Orthorhombic Ba2CdP2 from first principles

Ba2CdP2 was modelled from Ba2MgP2 (Cmc21; itself a constructed crystal) by replacing Mg by Cd.

How was it computed?
r2SCAN: meta-GGA DFT (VASP), gave the structure
HSE06: hybrid DFT (VASP), at the r2SCAN geometry
PBEsol: plane-wave DFT (Quantum ESPRESSO), relaxed for itself

Computing times, on virtual CPUs of a shared Intel Xeon server
Method | k-points | One run
r2SCAN (VASP) | 7×4×7 | not given
r2SCAN (GPAW) | 7×4×7 | 16 min on 8 CPUs
PBEsol (Quantum ESPRESSO) | 7×4×7 | not given
HLE17 (VASP) | 7×4×7 | not given
GLLB-SC (GPAW) | 7×4×7 | 12 min on 2 CPUs
SCAN0 (VASP) | 4×2×4 | not given
HSE06 (VASP) | 4×2×4 | not given
One run is the wall time to compute the 10-atom cell from scratch, at fixed geometry with those k-points, plus any analysis of its bands, orbitals and charges, which differs between methods.

The formation energy's elemental references include orthorhombic P.

Where are the atoms?
The crystal is orthorhombic (Cmc21). Its primitive cell in POSCAR format:
Ba2CdP2
1.0
4.4959 0 0
0 0 8.0099
2.248 -8.5483 0
Cd P Ba
2 4 4
Direct
0.4053 0.6452 0.1894
0.5947 0.1452 0.8106
0.1708 0.2221 0.6583
0.8292 0.7221 0.3417
0.4422 0.3029 0.1155
0.5578 0.8029 0.8845
0.0414 0.4984 0.9173
0.9586 0.9984 0.0827
0.2035 0.8355 0.5929
0.7965 0.3355 0.4071

What is known of its stability?
At 0 K, the machine-learned potential PET-MAD-S 1.6 finds no imaginary vibration in a supercell of 20 atoms.

What does the calculation predict?
Property | r2SCAN | HSE06 | PBEsol
Band gap (eV) | 1.04 | 1.39 | 0.71
Formation energy (eV/atom) | −1.075 | n/a | −0.910
Volume per atom (Å³) | 30.78 | n/a | 29.52
Harmonic-mean electron mass (m_e) | 0.232 | n/a | n/a
Harmonic-mean hole mass (m_e) | 0.40 | n/a | n/a

In r2SCAN the gap is direct; the valence edge is mainly P p; the conduction edge is mainly Cd s and P s. SCAN0 typically makes a semiconductor's gap 0.7 eV too wide. The hybrid SCAN0 in the program VASP disagrees on the band gap, giving 2.14 eV.